Relaxed surfaces of ReO2 (Pbcn)

Miller indices refer to the conventional cell with roughly a = 4.8 Å, b = 5.6 Å, c = 4.6 Å. A slab's termination, or an adsorbate's site, needn't be the most stable one. Unless it was free, the lattice is the bulk crystal's, which may come from another functional.

A (110) slab (24 O and 12 Re atoms), relaxed in r2SCAN+rVV10:
36
Lattice="4.5585 0 0 0 7.4271 0 0 0 24.7763" pbc="T T F"
O 0.361 2.392 7.288
O 1.917 6.106 7.289
O 2.712 1.131 8.257
O 4.126 4.844 8.257
Re 3.475 2.974 8.397
Re 3.363 6.688 8.397
O 0.414 0.239 9.126
Re 1.133 2.08 9.076
O 1.865 3.952 9.125
Re 1.147 5.794 9.076
O 4.157 2.766 10.196
O 2.681 6.48 10.196
O 1.878 1.729 10.919
O 0.401 5.442 10.92
O 4.147 0.526 11.949
O 2.691 4.239 11.949
Re 3.41 2.397 12.008
Re 3.428 6.11 12.008
Re 1.148 1.475 12.768
O 0.412 3.346 12.827
Re 1.131 5.189 12.768
O 1.867 7.06 12.827
O 2.68 2.143 13.857
O 4.158 5.856 13.857
O 0.402 1.106 14.58
O 1.877 4.819 14.581
Re 3.426 1.792 15.701
O 4.144 3.633 15.651
Re 3.412 5.506 15.701
O 2.693 7.347 15.651
Re 1.084 0.898 16.379
Re 1.196 4.611 16.379
O 1.847 2.741 16.519
O 0.433 6.455 16.519
O 4.197 1.479 17.488
O 2.641 5.193 17.488

A (023) slab (64 O and 32 Re atoms), relaxed in r2SCAN+rVV10:
96
Lattice="4.8146 0 0 0 19.2602 0 0 0 25.2085" pbc="T T F"
O 1.212 0.88 7.335
O 1.209 10.51 7.335
O 3.614 1.472 7.449
O 3.622 11.102 7.449
O 1.392 4.025 7.478
O 1.029 13.655 7.479
Re 0.327 2.501 7.759
Re 2.094 12.13 7.759
O 3.754 8.51 8.342
O 3.482 18.141 8.342
Re 2.497 0.403 8.584
O 3.723 3.848 8.608
O 1.159 6.736 8.646
Re 4.738 10.033 8.584
O 3.512 13.478 8.609
O 1.261 16.366 8.646
Re 2.284 5.23 8.749
Re 0.136 14.86 8.75
O 3.592 6.251 9.878
Re 0.092 7.815 9.851
O 1.35 9.413 9.916
O 3.643 15.881 9.878
Re 2.328 17.445 9.851
O 1.07 19.043 9.915
O 3.382 1.336 9.993
Re 4.803 2.824 9.989
O 1.109 4.432 10.025
O 3.853 10.966 9.994
Re 2.432 12.454 9.989
O 1.311 14.062 10.025
Re 2.434 5.341 11.235
O 1.263 6.913 11.238
O 3.602 8.683 11.194
Re 4.802 14.971 11.235
O 1.158 16.544 11.238
O 3.633 18.313 11.194
Re 4.785 0.64 11.319
O 3.661 3.79 11.27
Re 2.45 10.27 11.32
O 3.575 13.42 11.27
O 1.239 2.24 11.389
O 1.181 11.87 11.39
O 3.606 6.228 12.509
Re 0.014 7.799 12.495
O 3.629 15.858 12.509
Re 2.406 17.429 12.494
O 1.159 9.412 12.551
O 1.262 19.042 12.551
O 3.566 1.55 12.657
Re 2.422 3.163 12.714
O 1.198 4.734 12.699
O 3.669 11.18 12.657
Re 4.813 12.793 12.714
O 1.222 14.364 12.699
O 3.647 8.721 13.819
O 3.589 18.352 13.819
Re 0.043 0.691 13.889
O 1.253 7.171 13.938
Re 2.378 10.321 13.889
O 1.167 16.802 13.938
O 1.194 2.279 14.014
O 3.67 4.048 13.97
Re 0.026 5.621 13.973
O 1.226 11.909 14.014
O 3.565 13.678 13.97
Re 2.394 15.251 13.973
O 3.516 6.529 15.184
Re 2.396 8.138 15.219
O 0.975 9.626 15.215
O 3.719 16.16 15.184
Re 0.025 17.768 15.219
O 1.445 19.256 15.215
O 3.758 1.549 15.293
O 1.185 4.711 15.331
O 3.477 11.179 15.293
O 1.236 14.341 15.331
Re 2.499 3.147 15.358
Re 4.736 12.777 15.358
Re 4.691 5.731 16.459
Re 2.544 15.362 16.459
Re 2.33 0.928 16.624
O 3.567 4.225 16.562
O 1.316 7.114 16.6
Re 0.09 10.558 16.625
O 3.669 13.856 16.562
O 1.105 16.744 16.6
O 1.346 2.451 16.867
O 1.074 12.081 16.867
Re 2.734 8.461 17.45
Re 4.501 18.091 17.45
O 3.799 6.936 17.73
O 3.436 16.567 17.73
O 1.206 9.49 17.759
O 1.214 19.12 17.759
O 3.616 0.452 17.873
O 3.619 10.081 17.874

A (001) slab (24 O and 12 Re atoms), relaxed in r2SCAN+rVV10:
36
Lattice="4.8146 0 0 0 5.6552 0 0 0 27.3719" pbc="T T F"
O 1.284 0.811 7.297
O 1.129 3.639 7.297
Re 2.248 2.289 8.046
Re 0.165 5.117 8.046
O 3.642 0.875 8.612
O 3.586 3.702 8.612
O 1.118 2.077 9.579
O 1.295 4.904 9.579
Re 4.792 0.627 10.268
Re 2.435 3.455 10.268
O 3.652 2.049 10.987
O 3.575 4.877 10.987
O 1.237 0.798 11.818
O 1.176 3.626 11.818
Re 2.406 2.224 12.554
Re 0.007 5.052 12.554
O 3.557 0.78 13.274
O 3.671 3.608 13.274
O 1.149 2.047 14.098
O 1.263 4.875 14.098
Re 4.813 0.603 14.818
Re 2.414 3.431 14.817
O 3.644 2.029 15.554
O 3.583 4.857 15.553
O 1.245 0.778 16.385
O 1.167 3.606 16.385
Re 2.385 2.2 17.104
Re 0.028 5.028 17.104
O 3.525 0.751 17.793
O 3.702 3.579 17.793
O 1.235 1.953 18.76
O 1.178 4.78 18.759
Re 4.655 0.538 19.326
Re 2.573 3.366 19.326
O 3.691 2.016 20.075
O 3.536 4.844 20.075

A (111) slab (32 O and 16 Re atoms), relaxed in r2SCAN+rVV10:
48
Lattice="6.6303 0 0 3.1341 6.5528 0 0 0 25.8854" pbc="T T F"
O 1.363 2.356 7.228
O 4.038 1.96 7.86
O 6.306 0.445 8.065
Re 2.662 3.141 8.319
Re 4.438 0.129 8.36
O 2.419 0.037 8.454
O 8.021 4.691 8.603
Re 1.054 1.416 8.962
O 4.076 4.405 9.147
Re 6.057 4.761 9.134
O 6.364 2.838 9.471
O 4.786 0.644 10.145
O 2.565 2.403 10.093
O 0.946 0.264 10.628
O 6.425 5.21 10.971
Re 6.212 1.661 11.111
Re 4.429 4.924 11.088
O 2.458 4.933 11.397
O 4.866 3.03 11.6
Re 2.889 3.037 11.922
Re 7.783 6.316 11.942
O 7.548 2.74 12.059
O 3.23 1.134 12.348
O 6.073 0.781 12.919
O 4.776 5.499 12.966
O 7.619 5.146 13.538
O 3.301 3.54 13.827
Re 6.2 6.517 13.943
Re 7.96 3.243 13.963
O 5.983 3.25 14.285
O 1.761 1.347 14.489
Re 6.42 1.356 14.797
Re 4.637 4.619 14.774
O 4.424 1.07 14.914
O 3.273 6.016 15.257
O 6.063 5.636 15.74
O 8.284 3.877 15.792
O 4.485 3.442 16.414
O 6.773 1.875 16.738
Re 4.792 1.519 16.751
Re 3.165 4.864 16.923
O 2.828 1.589 17.282
O 8.43 6.243 17.432
Re 6.411 6.151 17.526
Re 1.557 3.138 17.566
O 4.543 5.835 17.82
O 6.811 4.32 18.025
O 2.856 3.923 18.657

A (110) slab (40 O and 20 Re atoms), relaxed in r2SCAN+rVV10 with the first 24 atoms held:
60
Lattice="4.5585 0 0 0 7.4271 0 0 0 32.1082" pbc="T T F"
Re 1.14 1.475 12.78
O 0.412 3.346 12.83
Re 1.14 5.189 12.78
O 1.867 7.059 12.83
O 2.691 2.147 13.85
O 4.147 5.861 13.85
O 0.412 1.132 14.592
O 1.867 4.846 14.592
O 4.147 3.647 15.612
O 2.691 7.361 15.612
Re 3.419 1.804 15.662
Re 3.419 5.518 15.662
Re 1.14 0.883 16.446
Re 1.14 4.596 16.446
O 1.867 2.753 16.496
O 0.412 6.467 16.496
O 4.147 1.555 17.516
O 2.691 5.268 17.516
O 1.867 0.54 18.258
O 0.412 4.253 18.258
Re 3.419 1.212 19.328
O 2.691 3.055 19.278
Re 3.419 4.925 19.328
O 4.147 6.768 19.278
O 0.362 2.39 7.291
O 1.917 6.104 7.291
O 2.712 1.129 8.259
O 4.126 4.842 8.259
Re 3.474 2.973 8.398
Re 3.363 6.686 8.398
O 0.414 0.237 9.128
Re 1.133 2.078 9.078
O 1.865 3.95 9.127
Re 1.146 5.792 9.078
O 4.156 2.767 10.196
O 2.682 6.48 10.196
O 1.876 1.727 10.924
O 0.403 5.441 10.924
O 4.147 0.526 11.951
Re 3.411 2.395 12.005
O 2.69 4.24 11.951
Re 3.427 6.109 12.005
Re 1.148 0.292 20.103
Re 1.131 4.005 20.103
O 0.411 2.161 20.157
O 1.868 5.874 20.157
O 2.683 0.96 21.184
O 4.155 4.673 21.184
O 1.877 3.634 21.912
O 0.402 7.348 21.912
Re 3.425 0.609 23.03
O 4.144 2.45 22.981
Re 3.412 4.322 23.03
O 2.693 6.164 22.981
Re 1.195 3.428 23.71
Re 1.084 7.141 23.71
O 1.846 1.558 23.849
O 0.433 5.272 23.849
O 4.196 0.297 24.818
O 2.642 4.01 24.818

A (001) slab (24 O and 12 Re atoms), relaxed in r2SCAN+rVV10:
36
Lattice="4.8138 0 0 0 5.6506 0 0 0 27.3586" pbc="T T F"
O 1.129 2.014 7.288
O 1.283 4.84 7.288
Re 0.164 0.538 8.038
Re 2.248 3.363 8.038
O 3.586 1.951 8.605
O 3.64 4.776 8.605
O 1.296 0.749 9.57
O 1.116 3.574 9.57
Re 2.435 2.198 10.26
Re 4.791 5.023 10.26
O 3.574 0.778 10.98
O 3.652 3.603 10.98
O 1.176 2.027 11.811
O 1.237 4.853 11.811
Re 0.007 0.603 12.547
Re 2.406 3.428 12.547
O 3.671 2.046 13.268
O 3.556 4.871 13.267
O 1.264 0.779 14.091
O 1.149 3.604 14.091
Re 2.414 2.222 14.811
Re 4.813 5.048 14.811
O 3.583 0.798 15.548
O 3.644 3.623 15.548
O 1.168 2.048 16.378
O 1.245 4.873 16.378
Re 0.028 0.627 17.098
Re 2.384 3.453 17.098
O 3.703 2.077 17.788
O 3.523 4.902 17.788
O 1.179 0.874 18.754
O 1.233 3.7 18.754
Re 2.571 2.288 19.321
Re 4.655 5.113 19.321
O 3.535 0.811 20.071
O 3.69 3.636 20.071

A (023) slab (64 O and 32 Re atoms), relaxed in r2SCAN+rVV10:
96
Lattice="4.8138 0 0 0 19.2435 0 0 0 25.1974" pbc="T T F"
O 1.211 8.012 7.327
O 1.209 17.633 7.326
O 3.612 8.606 7.442
O 3.622 18.227 7.441
O 1.028 1.535 7.47
O 1.392 11.157 7.471
Re 2.093 0.011 7.751
Re 0.327 9.633 7.751
O 3.482 6.016 8.336
O 3.752 15.637 8.336
O 3.51 1.358 8.601
O 1.261 4.245 8.64
Re 2.496 7.538 8.577
O 3.724 10.98 8.601
O 1.16 13.866 8.64
Re 4.738 17.159 8.577
Re 0.135 2.739 8.742
Re 2.285 12.361 8.742
Re 2.328 5.322 9.845
Re 0.092 14.943 9.845
O 3.642 3.759 9.872
O 1.069 6.918 9.909
O 3.592 13.38 9.872
O 1.351 16.54 9.909
Re 2.431 0.334 9.982
O 1.311 1.943 10.018
O 3.382 8.469 9.987
Re 4.803 9.956 9.982
O 1.109 11.564 10.018
O 3.852 18.091 9.987
Re 4.801 2.85 11.229
O 1.157 4.422 11.232
O 3.633 6.188 11.189
Re 2.433 12.471 11.229
O 1.263 14.043 11.233
O 3.601 15.81 11.189
O 3.573 1.299 11.264
Re 4.784 7.775 11.314
O 3.661 10.921 11.264
Re 2.45 17.396 11.314
O 1.239 9.374 11.383
O 1.181 18.995 11.383
O 3.629 3.735 12.504
Re 2.406 5.305 12.49
O 1.262 6.918 12.546
O 3.605 13.357 12.504
Re 0.015 14.927 12.49
O 1.159 16.539 12.546
Re 4.812 0.674 12.708
O 1.222 2.243 12.693
O 3.566 8.683 12.652
Re 2.422 10.295 12.708
O 1.198 11.865 12.693
O 3.669 18.304 12.652
O 3.588 6.227 13.814
O 3.646 15.848 13.814
O 1.166 4.679 13.934
Re 0.043 7.826 13.884
O 1.254 14.301 13.934
Re 2.377 17.447 13.884
O 3.564 1.557 13.965
Re 2.394 3.129 13.968
O 1.194 9.412 14.009
O 3.67 11.179 13.965
Re 0.027 12.751 13.968
O 1.226 19.034 14.008
O 3.718 4.036 15.18
Re 0.024 5.644 15.216
O 1.445 7.131 15.211
O 3.516 13.658 15.18
Re 2.396 15.266 15.215
O 0.975 16.753 15.211
O 1.235 2.22 15.325
O 3.758 8.682 15.288
O 1.185 11.842 15.325
O 3.476 18.304 15.288
Re 4.735 0.657 15.353
Re 2.499 10.279 15.353
Re 2.542 3.239 16.455
Re 4.692 12.861 16.455
O 3.668 1.734 16.558
O 1.104 4.62 16.596
Re 2.331 8.063 16.621
O 3.567 11.356 16.558
O 1.317 14.242 16.597
Re 0.09 17.684 16.621
O 1.345 9.585 16.862
O 1.075 19.206 16.862
Re 4.5 5.968 17.447
Re 2.734 15.589 17.447
O 3.435 4.443 17.727
O 3.799 14.065 17.727
O 1.215 6.995 17.756
O 1.205 16.616 17.756
O 3.616 7.589 17.871
O 3.618 17.21 17.871

A (100) slab (24 O and 12 Re atoms), relaxed in r2SCAN+rVV10:
36
Lattice="4.5538 0 0 0 5.6506 0 0 0 28.8676" pbc="T T F"
O 1.075 1.578 6.778
O 3.353 4.069 6.777
Re 1.065 2.15 8.353
Re 3.342 3.5 8.353
O 1.766 0.764 9.548
O 4.043 4.887 9.548
O 4.06 2.017 9.647
O 1.783 3.634 9.646
Re 3.333 0.616 10.823
Re 1.056 5.034 10.823
O 2.605 2.046 11.978
O 0.328 3.605 11.978
O 0.331 0.787 12.071
O 2.608 4.864 12.07
Re 1.054 2.22 13.23
Re 3.331 3.43 13.23
O 1.782 0.786 14.386
O 4.059 4.864 14.386
O 4.059 2.039 14.482
O 1.782 3.612 14.482
Re 3.331 0.605 15.637
Re 1.054 5.046 15.637
O 2.608 2.039 16.797
O 0.331 3.612 16.797
O 0.328 0.78 16.889
O 2.605 4.871 16.89
Re 1.056 2.209 18.044
Re 3.332 3.442 18.045
O 1.783 0.809 19.221
O 4.06 4.842 19.221
O 4.043 2.061 19.319
O 1.766 3.589 19.32
Re 3.342 0.675 20.514
Re 1.065 4.976 20.515
O 3.351 1.248 22.09
O 1.076 4.407 22.091
